Relaxed point defects in MgMo2O7 (P21/c)

Each is one defect in a periodic cell, named by the atoms that it adds and removes. Nearby atoms may have rearranged, and its site needn't be the most stable one. Unless it was free, the lattice is the bulk crystal's, which may come from another functional.

O in place of one Mo atom (Mg8Mo15O57, charge +4, atomic moments summing to 3.4 μB), loosely relaxed in r2SCAN:
80
Lattice="8.1385 -5.7078 0.0219 8.1385 5.7078 0.0219 1.7517 0 13.6362" pbc="T T T"
Mo 1.756 0.667 0.843
O 8.922 -3.598 0.897
O 8.805 2.135 0.869
Mg 7.489 -1.986 1.127
O 6.048 -0.56 1.074
O 14.263 -0.475 1.089
O 9.03 4.933 1.074
Mg 7.373 3.589 1.242
O 5.873 2.207 1.374
O 6.101 -3.394 1.451
O 8.933 -0.669 1.533
O 11.624 0.824 1.508
O 3.37 0.713 1.683
Mo 9.721 0.879 1.763
Mo 13.443 0.835 1.919
Mo 5.268 0.713 1.962
O 9.144 -5.066 3.165
O 7.567 3.651 3.25
O 3.665 -1.831 3.403
O 9.511 1.289 3.379
O 5.665 0.582 3.631
O 13.681 0.607 3.616
O 7.344 -2.003 3.774
O 9.691 -4.207 3.87
O 10.153 -1.465 4.639
O 7.009 -1.605 4.877
Mo 7.822 3.62 4.956
Mo 11.533 3.642 5.076
O 11.98 -3.458 5.311
O 9.654 3.59 5.339
O 8.674 -4.199 5.356
O 12.417 2.219 5.544
O 15.283 -0.62 5.618
Mg 13.675 0.649 5.607
Mg 5.377 0.982 5.562
O 6.926 2.288 5.662
Mo 11.209 -1.991 5.839
O 4.151 -0.65 5.866
O 12.432 -0.761 6.13
O 9.077 -3.388 6.185
O 5.567 0.833 7.596
O 10.743 -2.131 7.748
O 13.885 0.91 7.712
Mg 4.206 -0.698 7.919
O 10.987 3.501 7.903
O 2.603 0.749 8.044
O 5.845 -1.982 8.058
O 10.937 0.722 8.149
O 13.802 -2.135 8.332
Mg 12.524 -0.55 8.256
O 8.317 2.132 8.326
Mo 6.452 2.049 8.58
Mo 6.377 -3.482 8.716
Mo 10.167 2.172 8.699
O 8.282 -3.608 8.836
Mo 10.105 -3.541 8.759
O 4.223 -0.618 9.98
O 8.862 -0.956 10.155
O 12.472 -0.563 10.226
O 6.168 1.597 10.194
O 10.791 -3.42 10.319
O 13.867 2.104 10.296
O 8.6 4.863 10.323
O 10.456 2.299 10.393
Mo 4.714 -0.737 11.602
Mo 8.408 -0.71 11.765
O 6.499 -0.896 11.879
Mo 12.817 -0.605 11.913
Mo 16.525 -0.61 12
O 14.647 -0.445 12.232
O 8.958 0.839 12.237
Mg 10.623 -3.338 12.275
O 12.093 3.622 12.303
O 9.314 -4.876 12.366
Mg 10.51 2.171 12.417
O 12.2 -2.117 12.513
O 9.262 -1.96 12.724
O 4 0.687 12.662
O 11.897 0.67 12.677
O 9.152 3.699 12.776

O in place of one Mo atom (Mg8Mo15O57, charge +3, atomic moments summing to 0.8 μB), loosely relaxed in r2SCAN:
80
Lattice="8.1385 -5.7078 0.0219 8.1385 5.7078 0.0219 1.7517 0 13.6362" pbc="T T T"
O 8.858 -3.582 0.918
O 8.773 2.109 0.879
O 6.051 -0.594 1.048
Mg 7.472 -2.029 1.089
O 14.185 -0.502 1.117
Mo 1.645 0.666 1.142
O 8.932 4.912 1.078
Mg 7.328 3.578 1.229
O 5.897 2.165 1.406
O 6.074 -3.414 1.513
O 11.571 0.832 1.536
O 8.876 -0.681 1.561
O 3.422 0.704 1.64
Mo 9.672 0.862 1.794
Mo 13.392 0.817 1.949
Mo 5.287 0.666 1.976
O 1.145 0.503 3.121
O 7.575 3.662 3.24
O 3.725 -1.78 3.442
O 9.442 1.29 3.407
O 5.723 0.505 3.639
O 13.6 0.563 3.644
O 9.843 -4.227 3.896
O 7.443 -2.067 4.081
O 10.467 -1.472 4.253
Mo 7.863 3.667 4.94
O 8.891 -4.071 5.039
Mo 11.576 3.695 5.114
O 7.216 -1.559 5.162
O 4.076 2.316 5.17
O 9.694 3.658 5.341
Mo 11.23 -2.041 5.641
O 15.281 -0.596 5.61
Mg 13.639 0.628 5.636
Mg 5.492 0.97 5.578
O 12.429 2.247 5.565
O 7.025 2.302 5.659
O 4.231 -0.627 5.916
O 9.395 -3.289 5.96
O 12.33 -0.737 6.128
O 5.635 0.864 7.632
O 10.789 -2.113 7.675
O 13.813 0.891 7.719
O 11.016 3.567 7.934
Mg 4.256 -0.647 8.017
O 2.693 0.772 8.014
O 5.801 -2.007 8.149
O 10.878 0.784 8.138
Mg 12.386 -0.584 8.198
O 13.795 -2.071 8.286
O 8.33 2.247 8.319
O 8.284 -3.644 8.611
Mo 10.112 -3.514 8.644
Mo 6.471 2.141 8.59
Mo 6.391 -3.533 8.708
Mo 10.166 2.249 8.716
O 4.199 -0.498 10.11
O 8.632 -0.985 10.163
O 12.382 -0.573 10.179
O 6.202 1.759 10.219
O 10.659 -3.367 10.263
O 14.023 1.977 10.331
O 8.532 4.739 10.255
O 10.461 2.327 10.412
Mo 4.62 -0.67 11.759
Mo 8.319 -0.74 11.806
Mo 16.45 -0.686 11.928
Mo 12.745 -0.641 11.865
O 6.419 -0.796 12.037
O 14.582 -0.552 12.19
O 8.98 0.783 12.236
O 9.189 -4.923 12.262
Mg 10.586 -3.455 12.268
Mg 10.496 2.157 12.427
O 12.036 3.619 12.374
O 12.103 -2.138 12.461
O 9.202 -2.03 12.691
O 11.88 0.651 12.661
O 3.876 0.677 12.808
O 9.088 3.66 12.764

O in place of one Mg atom (Mg7Mo16O57), loosely relaxed in r2SCAN:
80
Lattice="8.1385 -5.7078 0.0219 8.1385 5.7078 0.0219 1.7517 0 13.6362" pbc="T T T"
O 14.261 -0.556 0.791
O 8.821 -3.624 0.854
O 8.872 2.087 0.936
O 5.909 -3.427 0.983
O 6.125 -0.549 1.043
Mg 7.458 -2.109 1.226
Mg 7.46 3.631 1.225
O 5.949 2.251 1.255
O 8.997 4.963 1.331
O 3.471 0.712 1.381
O 8.967 -0.725 1.49
O 11.574 0.714 1.546
Mo 1.589 0.784 1.651
Mo 13.469 0.784 1.663
Mo 5.277 0.765 1.816
Mo 9.723 0.798 1.839
O 7.392 -2.377 3.244
O 14.01 0.687 3.249
O 9.552 -4.666 3.336
O 7.456 3.579 3.25
O 5.487 0.645 3.532
O 9.469 1.123 3.491
O 11.585 -1.723 3.708
O 12.023 3.183 3.773
Mo 7.828 3.581 4.946
Mo 7.686 -2.246 4.952
Mo 11.339 -2.173 5.31
O 12.421 0.586 5.28
O 9.729 3.655 5.28
O 9.532 -2.469 5.428
Mo 11.53 3.374 5.36
O 7.165 -0.673 5.474
Mg 5.687 0.69 5.544
O 4.113 2.093 5.5
O 15.333 -0.734 5.653
O 6.757 -3.377 5.822
O 7.036 2.223 5.758
O 4.266 -0.912 5.925
O 12.153 -0.578 6.111
O 11.953 1.678 6.103
O 5.636 0.77 7.637
O 11.119 -2.213 7.681
O 11.047 3.382 7.77
O 2.781 0.693 8.031
O 13.901 -2.099 8.064
Mg 4.27 -0.728 8.074
O 8.48 -3.507 8.242
O 5.765 -2.055 8.179
Mg 12.479 -0.643 8.196
O 13.835 0.812 8.216
O 10.831 0.615 8.321
O 8.395 2.14 8.323
Mo 6.496 2.104 8.468
Mo 10.276 -3.51 8.598
Mo 6.597 -3.494 8.688
Mo 10.198 2.15 8.747
O 4.275 -0.668 10.088
O 6.184 1.883 10.116
O 8.616 -0.93 10.193
O 12.411 -0.812 10.173
O 10.608 -3.373 10.283
O 8.497 4.629 10.303
O 6.545 -3.489 10.389
O 10.544 2.383 10.415
Mo 4.65 -0.726 11.777
Mo 12.757 -0.781 11.864
Mo 8.354 -0.715 11.856
Mo 16.474 -0.754 11.983
O 6.479 -0.652 12.124
O 9.121 -4.936 12.192
O 14.572 -0.683 12.17
O 9.073 0.805 12.264
Mg 10.586 -3.56 12.367
O 12.123 -2.238 12.542
Mg 10.62 2.145 12.46
O 12.156 3.518 12.453
O 3.819 0.6 12.564
O 11.929 0.583 12.579
O 9.246 -2.007 12.702
O 9.259 3.644 12.754

Mg in place of one Mo atom (Mg9Mo15O56, charge -2), loosely relaxed in r2SCAN:
80
Lattice="8.1385 -5.7078 0.0219 8.1385 5.7078 0.0219 1.7517 0 13.6362" pbc="T T T"
O 14.221 -0.726 0.835
O 9.073 2.126 0.928
O 8.563 -3.63 1.012
O 5.902 -0.592 0.973
O 5.879 -3.384 1.087
Mg 7.306 3.347 1.153
O 5.74 2.174 1.262
Mg 7.379 -1.974 1.362
O 9.098 -0.668 1.448
O 11.827 0.699 1.493
O 7.973 -4.829 1.727
Mo 13.764 0.743 1.753
Mo 9.971 0.805 1.779
Mo 5.078 0.695 1.918
O 3.295 0.762 1.86
Mg 9.727 -4.145 2.531
O 7.693 3.533 3.089
O 7.543 -2.219 3.325
O 11.688 -1.952 3.306
O 3.719 -1.915 3.365
O 9.755 1.154 3.428
O 13.893 0.622 3.475
O 5.634 0.544 3.551
O 9.695 -3.452 4.326
Mo 7.887 3.48 4.822
Mo 11.296 -2.305 4.939
Mo 8.016 -2.257 5.025
Mo 11.564 3.524 5.032
O 9.687 3.553 5.304
O 4.104 2.01 5.429
O 12.294 2.013 5.444
O 15.274 -0.822 5.485
Mg 13.721 0.545 5.485
Mg 5.654 0.612 5.54
O 7.104 2.103 5.536
O 7.086 -0.877 5.591
O 9.627 -1.52 5.715
O 12.249 -0.963 5.821
O 7.151 -3.607 5.871
O 4.206 -0.864 5.913
O 13.756 0.62 7.542
O 5.686 0.699 7.663
O 5.764 -2.221 7.946
Mg 12.361 -0.858 7.877
O 13.969 -2.177 8.002
Mg 4.288 -0.834 8.013
O 11.016 3.344 7.952
O 11.094 -2.401 8.106
O 10.891 0.566 8.127
Mo 6.541 -3.735 8.249
O 8.452 -3.656 8.236
O 2.796 0.509 8.215
O 8.369 2.046 8.335
Mo 6.49 2.036 8.524
Mo 10.2 2.017 8.737
Mo 10.21 -3.721 8.789
O 14.45 1.714 9.934
O 4.484 -0.793 10.02
O 12.508 -0.826 10.029
O 6.111 1.894 10.176
O 10.501 2.102 10.439
O 8.622 4.647 10.367
O 10.328 -3.607 10.511
O 8.579 -0.695 10.468
Mo 12.765 -0.889 11.735
Mo 4.649 -0.74 11.743
Mo 16.468 -0.82 12.046
O 14.58 -0.967 12.128
Mo 8.323 -0.582 12.143
O 6.418 -0.517 12.225
O 8.878 -4.93 12.357
O 12.005 -2.292 12.404
O 3.651 0.52 12.392
O 12.228 3.454 12.394
O 12.03 0.515 12.486
Mg 10.735 2.106 12.459
Mg 10.447 -3.64 12.568
O 9.102 0.895 12.609
O 9.214 -1.954 12.84
O 9.375 3.641 12.804

Mg in place of one Mo atom (Mg9Mo15O56), loosely relaxed in r2SCAN:
80
Lattice="8.1385 -5.7078 0.0219 8.1385 5.7078 0.0219 1.7517 0 13.6362" pbc="T T T"
O 6.115 -0.549 0.913
O 8.642 -3.724 1.019
O 14.093 -0.57 0.969
Mg 2.047 0.77 0.962
O 8.952 2.22 0.96
O 5.854 -3.409 1.219
Mg 7.421 -2.057 1.298
O 6.06 2.258 1.273
Mg 7.432 3.709 1.275
O 8.952 -0.641 1.441
O 8.692 5.326 1.41
O 11.591 0.771 1.6
O 3.686 0.794 1.824
Mo 9.729 0.861 1.837
O 8.075 -4.84 1.892
Mo 5.451 0.768 1.921
Mo 13.444 0.79 1.873
O 7.479 -2.168 3.34
O 7.516 3.533 3.307
O 3.761 -2.016 3.413
O 11.832 -1.82 3.463
O 9.461 1.128 3.491
O 5.946 0.59 3.585
O 13.785 0.668 3.57
Mo 7.85 -2.149 5.026
Mo 7.872 3.577 4.992
Mo 11.576 -2.127 5.106
Mo 11.585 3.551 5.09
O 9.692 -2.268 5.313
O 9.711 3.622 5.32
O 4.207 2.068 5.429
O 15.328 -0.673 5.641
Mg 5.734 0.697 5.576
Mg 13.796 0.686 5.615
O 12.269 2.043 5.591
O 7.243 -0.699 5.727
O 7.028 -3.491 5.794
O 7.088 2.243 5.809
O 4.304 -0.818 5.895
O 12.407 -0.813 5.987
O 5.666 0.749 7.702
O 13.815 0.723 7.757
O 11.022 -2.273 7.881
O 10.997 3.452 7.937
Mg 4.263 -0.753 7.998
O 2.757 0.645 8.024
O 5.753 -2.147 8.147
Mg 12.408 -0.761 8.11
O 13.92 -2.144 8.222
O 10.929 0.66 8.154
O 8.39 -3.586 8.323
O 8.387 2.071 8.395
Mo 6.508 -3.646 8.566
Mo 6.507 2.044 8.595
Mo 10.216 -3.607 8.673
Mo 10.219 2.114 8.754
O 4.297 -0.641 10.046
O 12.371 -0.781 10.168
O 6.185 1.767 10.242
O 14.381 1.833 10.247
O 8.523 4.604 10.285
O 10.538 -3.535 10.371
O 8.573 -0.94 10.394
O 10.554 2.217 10.446
Mo 4.642 -0.686 11.731
Mo 12.699 -0.812 11.865
Mo 16.41 -0.805 11.958
Mo 8.336 -0.7 12.056
O 8.963 -4.953 12.244
O 14.526 -0.859 12.172
O 6.417 -0.694 12.154
Mg 10.44 -3.6 12.384
O 9.096 0.812 12.401
O 12.104 3.585 12.411
Mg 10.619 2.154 12.482
O 11.978 -2.23 12.562
O 11.972 0.594 12.614
O 3.844 0.671 12.591
O 9.221 -2.049 12.818
O 9.23 3.668 12.79

Mg in place of one Mo atom (Mg9Mo15O56, charge +2), loosely relaxed in r2SCAN:
80
Lattice="8.1385 -5.7078 0.0219 8.1385 5.7078 0.0219 1.7517 0 13.6362" pbc="T T T"
Mg 3.109 2.027 0.364
O 9.219 -3.584 0.944
O 8.538 2.012 0.932
O 13.903 -0.817 1.11
O 5.025 1.8 1.156
Mg 6.715 3.075 1.195
O 6.085 -3.718 1.252
Mg 7.579 -2.264 1.344
O 6.026 -0.817 1.307
O 8.959 -4.931 1.498
O 8.978 -0.753 1.495
O 3.061 0.244 1.452
O 11.48 0.924 1.556
Mo 9.587 0.838 1.799
Mo 13.313 0.654 1.889
Mo 4.946 0.228 2.142
O 1.839 0.481 2.357
O 7.339 3.423 3.077
O 7.576 -2.368 3.35
O 4.011 -1.318 3.271
O 9.325 1.164 3.442
O 11.733 -1.854 3.498
O 13.618 0.575 3.578
O 5.673 0.715 3.609
Mo 7.869 3.553 4.728
Mo 3.479 -1.869 4.876
O 9.765 3.755 4.938
Mo 7.834 -2.19 5.048
Mo 11.531 -2.084 5.17
O 12.323 2.315 5.231
O 9.655 -2.202 5.43
O 15.303 -0.726 5.395
O 4.203 2.142 5.533
O 7.087 -0.727 5.581
Mg 13.775 0.7 5.613
O 7.195 2.238 5.635
Mg 5.741 0.8 5.695
O 7.034 -3.53 5.84
O 4.174 -0.683 5.957
O 12.355 -0.732 5.991
O 13.798 0.746 7.72
O 5.693 0.782 7.765
O 11.034 -2.248 7.937
O 10.988 3.467 7.96
O 5.769 -2.113 8.058
Mg 4.255 -0.74 8.093
Mg 12.412 -0.735 8.147
O 2.785 0.682 8.158
O 10.936 0.677 8.196
O 13.927 -2.118 8.312
O 8.394 -3.581 8.364
O 8.369 2.103 8.387
Mo 6.501 -3.61 8.523
Mo 6.516 2.072 8.695
Mo 10.217 -3.562 8.753
Mo 10.203 2.132 8.764
O 4.392 -0.78 10.13
O 14.31 1.912 10.197
O 8.629 -1.124 10.329
O 12.37 -0.777 10.271
O 6.245 1.786 10.349
O 8.606 4.751 10.373
O 10.538 -3.455 10.456
O 10.474 2.234 10.47
Mo 4.659 -0.762 11.822
Mo 12.766 -0.674 11.934
Mo 8.331 -0.903 11.976
Mo 16.434 -0.753 12.039
O 14.567 -0.398 12.179
O 6.451 -1.011 12.258
Mg 10.609 -3.635 12.423
O 8.943 0.656 12.395
O 9.252 -5.112 12.533
O 4.145 0.821 12.458
Mg 10.418 2.133 12.468
O 11.827 3.697 12.538
O 11.843 0.614 12.659
O 12.374 -2.203 12.766
O 8.849 3.458 12.83
O 9.288 -2.135 12.872

Mg in place of one Mo atom (Mg9Mo15O56, charge +4), loosely relaxed in r2SCAN:
80
Lattice="8.1385 -5.7078 0.0219 8.1385 5.7078 0.0219 1.7517 0 13.6362" pbc="T T T"
O 8.529 1.936 0.968
O 13.846 -0.847 1.123
Mg 11.356 -2.793 1.204
O 6.02 -0.683 1.223
Mg 6.803 3.11 1.236
O 6.073 -3.702 1.255
O 9.127 -3.598 1.306
Mg 7.417 -2.145 1.324
O 9.03 -0.865 1.502
O 2.89 0.745 1.538
O 5.028 1.923 1.481
O 11.469 0.909 1.582
O 8.783 -4.755 1.682
Mo 9.581 0.765 1.819
O 1.873 0.068 1.854
Mo 13.299 0.664 1.878
Mo 5.088 0.283 2.29
O 11.473 -2.003 3.07
O 7.388 3.461 3.127
O 3.921 -1.039 3.195
O 7.454 -2.291 3.346
O 9.323 1.065 3.462
O 6.072 0.571 3.638
O 13.626 0.554 3.554
Mo 11.477 -2.187 4.825
Mo 3.466 -1.767 4.82
Mo 7.872 3.591 4.793
Mo 7.811 -2.224 5.04
O 12.304 2.405 5.047
O 9.778 3.845 4.963
O 4.24 2.083 5.155
O 9.678 -2.377 5.295
O 15.263 -0.707 5.433
O 12.248 -0.83 5.597
Mg 13.707 0.669 5.574
O 7.166 -0.766 5.685
Mg 5.832 0.794 5.74
O 7.217 2.267 5.699
O 6.971 -3.554 5.793
O 4.22 -0.688 5.951
O 13.678 0.69 7.626
O 5.674 0.793 7.756
O 10.995 -2.252 7.936
O 10.98 3.455 7.921
O 5.716 -2.177 8.058
Mg 4.252 -0.74 8.128
O 2.774 0.68 8.062
O 10.938 0.665 8.231
O 8.341 -3.632 8.306
O 13.896 -2.104 8.271
Mg 12.36 -0.778 8.303
O 8.362 2.122 8.445
Mo 6.443 -3.696 8.46
Mo 10.172 -3.593 8.701
Mo 6.489 2.094 8.693
Mo 10.201 2.14 8.776
O 4.359 -0.763 10.144
O 14.261 1.762 10.12
O 8.727 -1.181 10.33
O 6.164 1.824 10.33
O 10.506 -3.538 10.404
O 12.359 -0.919 10.397
O 10.494 2.283 10.468
O 8.781 4.875 10.471
Mo 4.687 -0.782 11.836
Mo 8.398 -0.923 11.962
Mo 12.828 -0.716 12.035
Mo 16.532 -0.691 12.122
O 6.518 -0.979 12.205
O 14.632 -0.414 12.193
Mg 10.727 -3.607 12.34
O 9.021 0.637 12.361
O 4.062 0.707 12.545
Mg 10.472 2.13 12.475
O 11.939 3.62 12.573
O 9.32 -5.058 12.709
O 11.919 0.604 12.705
O 9.358 -2.157 12.907
O 8.94 3.502 12.899
O 12.44 -2.188 13.028

Mg in place of one Mo atom (Mg9Mo15O56, charge -1, atomic moments summing to 0.8 μB), loosely relaxed in r2SCAN:
80
Lattice="8.1385 -5.7078 0.0219 8.1385 5.7078 0.0219 1.7517 0 13.6362" pbc="T T T"
O 8.761 -3.553 0.849
O 6.141 -0.66 0.914
O 8.813 2.159 0.932
O 14.163 -0.54 1.118
Mg 1.724 0.739 1.149
O 5.798 2.14 1.131
O 5.864 -3.457 1.224
Mg 7.529 -2.174 1.235
Mg 7.231 3.517 1.3
O 8.937 -0.641 1.487
O 11.529 0.81 1.549
O 3.548 0.469 1.65
Mo 5.3 0.615 1.829
Mo 9.667 0.874 1.837
Mo 13.367 0.811 1.916
O 8.789 4.887 1.934
O 9.109 4.974 3.233
O 7.464 -2.198 3.32
O 7.13 3.239 3.28
O 3.762 -2.103 3.442
O 11.877 -1.633 3.416
O 5.742 0.55 3.52
O 9.403 1.189 3.491
O 13.721 0.784 3.611
Mo 7.847 3.535 4.826
Mo 7.856 -2.107 4.988
Mo 11.595 -2.001 5.045
Mo 11.559 3.549 5.121
O 9.716 -2.127 5.258
O 9.696 3.486 5.341
O 4.215 2.186 5.361
O 15.313 -0.701 5.463
Mg 5.681 0.744 5.509
O 7.185 -0.659 5.639
Mg 13.848 0.74 5.631
O 12.317 2.099 5.694
O 7.109 -3.469 5.809
O 7.121 2.263 5.81
O 4.219 -0.754 5.892
O 12.404 -0.721 5.986
O 5.655 0.801 7.632
O 13.889 0.777 7.749
O 11.046 -2.191 7.975
Mg 4.275 -0.681 8.02
O 11.025 3.528 7.984
O 5.777 -2.078 8.121
O 13.946 -2.067 8.084
Mg 12.442 -0.686 8.083
O 2.785 0.724 8.086
O 10.968 0.726 8.132
O 8.417 2.13 8.314
O 8.415 -3.505 8.401
Mo 6.529 2.121 8.463
Mo 6.532 -3.566 8.573
Mo 10.227 2.167 8.733
Mo 10.247 -3.535 8.759
O 4.316 -0.615 10.1
O 12.527 -0.632 10.099
O 6.228 1.896 10.115
O 14.349 1.929 10.246
O 8.469 -0.824 10.307
O 8.564 4.693 10.314
O 10.48 2.243 10.44
O 10.57 -3.497 10.452
Mo 4.595 -0.76 11.8
Mo 12.765 -0.713 11.811
Mo 16.453 -0.699 11.987
Mo 8.29 -0.641 11.989
O 6.38 -0.679 12.199
O 14.58 -0.658 12.233
O 8.991 -4.856 12.257
O 12.143 -2.212 12.367
O 8.998 0.894 12.366
O 12.123 3.439 12.388
Mg 10.545 2.16 12.473
Mg 10.554 -3.521 12.551
O 11.874 0.578 12.588
O 9.237 -1.958 12.67
O 3.715 0.489 12.699
O 9.25 3.767 12.864

Mg in place of one Mo atom (Mg9Mo15O56, charge +1, atomic moments summing to 0.9 μB), loosely relaxed in r2SCAN:
80
Lattice="8.1385 -5.7078 0.0219 8.1385 5.7078 0.0219 1.7517 0 13.6362" pbc="T T T"
Mg 3.046 2.003 0.485
O 8.632 2.095 0.919
O 9.176 -3.522 0.963
O 6.143 -0.679 0.994
O 5.243 2.121 1.046
O 14.049 -0.631 1.117
O 6.072 -3.553 1.248
Mg 6.891 3.298 1.186
Mg 7.567 -2.121 1.291
O 9.031 -0.686 1.468
O 3.415 0.275 1.525
O 11.522 0.933 1.497
O 8.721 -4.826 1.582
Mo 5.118 0.488 1.847
Mo 9.648 0.893 1.795
Mo 13.355 0.794 1.896
O 9.033 -4.882 2.816
O 7.413 3.449 3.095
O 7.551 -2.268 3.295
O 3.891 -2.086 3.429
O 9.4 1.174 3.447
O 11.759 -1.891 3.455
O 5.541 0.571 3.53
O 13.626 0.695 3.591
Mo 7.819 3.512 4.791
Mo 7.817 -2.187 4.999
Mo 11.519 -2.142 5.123
Mo 11.555 3.513 5.076
O 9.658 3.582 5.141
O 9.645 -2.212 5.384
O 15.258 -0.754 5.449
O 4.115 2.055 5.501
O 7.118 -0.729 5.592
Mg 5.619 0.666 5.556
Mg 13.761 0.656 5.639
O 12.207 2.016 5.641
O 7.041 2.186 5.609
O 7.006 -3.534 5.771
O 4.212 -0.846 5.922
O 12.373 -0.839 5.993
O 5.666 0.699 7.684
O 13.854 0.656 7.756
O 11.016 -2.274 7.946
O 10.953 3.441 7.937
Mg 4.244 -0.787 8.033
O 5.726 -2.204 8.132
Mg 12.435 -0.804 8.131
O 2.777 0.652 8.132
O 13.92 -2.207 8.264
O 10.996 0.646 8.25
O 8.382 2.014 8.324
O 8.389 -3.598 8.387
Mo 6.502 -3.685 8.576
Mo 6.513 1.972 8.599
Mo 10.219 -3.599 8.755
Mo 10.202 2.095 8.753
O 4.357 -0.698 10.115
O 12.439 -0.858 10.272
O 6.258 1.664 10.252
O 14.331 1.798 10.251
O 8.648 -1.028 10.355
O 8.623 4.871 10.358
O 10.567 -3.491 10.452
O 10.441 2.276 10.456
Mo 4.675 -0.708 11.802
Mo 12.792 -0.699 11.94
Mo 8.368 -0.804 12.006
Mo 16.473 -0.652 12.03
O 6.467 -0.954 12.172
O 14.589 -0.433 12.215
Mg 10.652 -3.567 12.431
O 8.978 0.77 12.369
O 9.233 -4.973 12.514
O 4.13 0.828 12.54
Mg 10.475 2.184 12.456
O 11.899 3.7 12.499
O 11.865 0.618 12.597
O 12.377 -2.206 12.803
O 9.375 -2.05 12.818
O 8.987 3.599 12.814

Mg in place of one Mo atom (Mg9Mo15O56, charge +3, atomic moments summing to 0.9 μB), loosely relaxed in r2SCAN:
80
Lattice="8.1385 -5.7078 0.0219 8.1385 5.7078 0.0219 1.7517 0 13.6362" pbc="T T T"
O 8.542 1.967 0.954
O 13.876 -0.824 1.111
O 6.091 -3.689 1.245
O 9.177 -3.59 1.249
Mg 11.321 -2.879 1.227
O 6.014 -0.706 1.233
Mg 6.81 3.12 1.213
Mg 7.454 -2.15 1.322
O 5.089 1.923 1.441
O 9.028 -0.826 1.507
O 11.488 0.921 1.561
O 8.838 -4.763 1.715
O 3.008 0.797 1.684
Mo 9.596 0.796 1.802
Mo 13.319 0.677 1.867
O 1.918 0.079 1.971
Mo 5.051 0.287 2.256
O 11.486 -2.02 3.072
O 7.389 3.462 3.109
O 3.955 -1.136 3.213
O 7.459 -2.27 3.343
O 9.353 1.109 3.446
O 13.636 0.571 3.546
O 5.974 0.577 3.649
Mo 11.474 -2.18 4.832
Mo 3.471 -1.795 4.837
Mo 7.873 3.584 4.776
Mo 7.811 -2.218 5.037
O 9.771 3.831 4.953
O 12.304 2.375 5.096
O 4.226 2.096 5.199
O 9.674 -2.355 5.295
O 15.263 -0.714 5.422
O 12.249 -0.815 5.582
Mg 13.71 0.673 5.574
O 7.161 -0.765 5.691
Mg 5.814 0.785 5.734
O 7.213 2.254 5.673
O 6.983 -3.561 5.778
O 4.218 -0.685 5.947
O 13.692 0.682 7.623
O 5.674 0.793 7.756
O 10.997 -2.256 7.941
O 10.975 3.442 7.907
O 5.725 -2.181 8.04
Mg 4.244 -0.754 8.127
O 2.77 0.675 8.081
O 10.921 0.649 8.231
O 8.341 -3.635 8.316
O 13.895 -2.102 8.287
Mg 12.355 -0.775 8.307
O 8.352 2.118 8.437
Mo 6.442 -3.697 8.461
Mo 10.176 -3.595 8.713
Mo 6.487 2.091 8.697
Mo 10.199 2.13 8.765
O 4.384 -0.794 10.135
O 14.242 1.773 10.121
O 8.688 -1.154 10.338
O 6.174 1.819 10.338
O 10.501 -3.523 10.418
O 12.34 -0.931 10.408
O 8.736 4.866 10.431
O 10.497 2.277 10.46
Mo 4.671 -0.787 11.831
Mo 8.38 -0.902 11.975
Mo 12.809 -0.722 12.043
Mo 16.506 -0.695 12.086
O 6.507 -0.962 12.231
O 14.61 -0.412 12.187
Mg 10.708 -3.624 12.367
O 9.009 0.658 12.371
O 4.018 0.69 12.506
Mg 10.47 2.138 12.458
O 11.931 3.606 12.568
O 9.275 -5.049 12.653
O 11.9 0.599 12.716
O 9.358 -2.136 12.9
O 8.935 3.508 12.869
O 12.447 -2.186 13.039

One Mg vacancy (Mg7Mo16O56), loosely relaxed in r2SCAN:
79
Lattice="8.1385 -5.7078 0.0219 8.1385 5.7078 0.0219 1.7517 0 13.6362" pbc="T T T"
O 8.808 -3.514 0.878
O 14.253 -0.572 1.01
O 8.97 2.194 1.036
O 5.996 -0.5 1.083
O 5.897 -3.453 1.198
Mg 7.363 -2.036 1.161
O 8.919 -0.665 1.279
O 6.109 2.268 1.406
Mg 7.563 3.718 1.429
O 3.451 0.964 1.484
O 9.039 5.148 1.577
O 11.555 0.669 1.696
Mo 9.728 -4.702 1.828
Mo 9.692 0.775 1.852
Mo 13.446 0.755 1.88
Mo 5.276 0.855 1.921
O 7.494 -2.018 3.181
O 12.324 -2.056 3.447
O 9.517 -4.277 3.463
O 13.94 0.686 3.484
O 9.3 0.895 3.504
O 7.587 3.714 3.481
O 3.732 -2.241 3.623
O 5.533 0.628 3.615
Mo 8.033 -1.906 4.803
Mo 11.709 -2.222 5.029
O 9.84 -1.776 4.996
Mo 7.9 3.63 5.186
Mo 11.633 3.356 5.3
O 7.258 -0.562 5.532
O 9.779 3.451 5.48
Mg 5.624 0.718 5.638
O 3.971 1.885 5.565
O 7.469 -3.344 5.73
O 11.85 1.521 5.819
O 13.214 2.128 5.784
O 6.947 2.314 5.893
O 4.312 -0.936 6.008
O 15.596 -0.629 5.969
O 12.487 -1.088 6.076
Mo 6.483 -3.735 7.385
O 5.712 0.645 7.742
O 10.748 -2.365 7.948
O 13.679 0.688 8.018
O 11.143 3.306 7.951
O 5.858 -2.31 8.083
Mg 12.277 -0.883 8.103
Mg 4.266 -0.787 8.092
O 2.706 0.554 8.116
O 10.792 0.537 8.24
O 8.145 -3.895 8.257
O 13.788 -2.254 8.305
O 8.402 2.195 8.373
Mo 6.521 2.001 8.597
Mo 9.996 -3.75 8.683
Mo 10.216 2.061 8.792
O 4.391 -0.729 10.076
O 12.452 -0.689 10.14
O 8.59 -0.687 10.272
O 6.301 1.691 10.251
O 10.232 -3.598 10.385
O 10.525 2.199 10.484
O 8.592 4.711 10.467
Mo 12.734 -0.761 11.842
Mo 4.634 -0.673 11.789
Mo 8.315 -0.574 11.941
Mo 16.458 -0.75 12.145
O 14.547 -0.792 12.243
O 6.443 -0.58 12.206
O 8.951 -4.881 12.445
Mg 10.466 -3.547 12.408
O 11.983 -2.201 12.429
O 3.728 0.645 12.485
O 9.068 0.886 12.474
Mg 10.642 2.192 12.546
O 12.165 3.561 12.468
O 11.982 0.629 12.597
O 9.12 -1.972 12.709
O 9.314 3.708 12.925
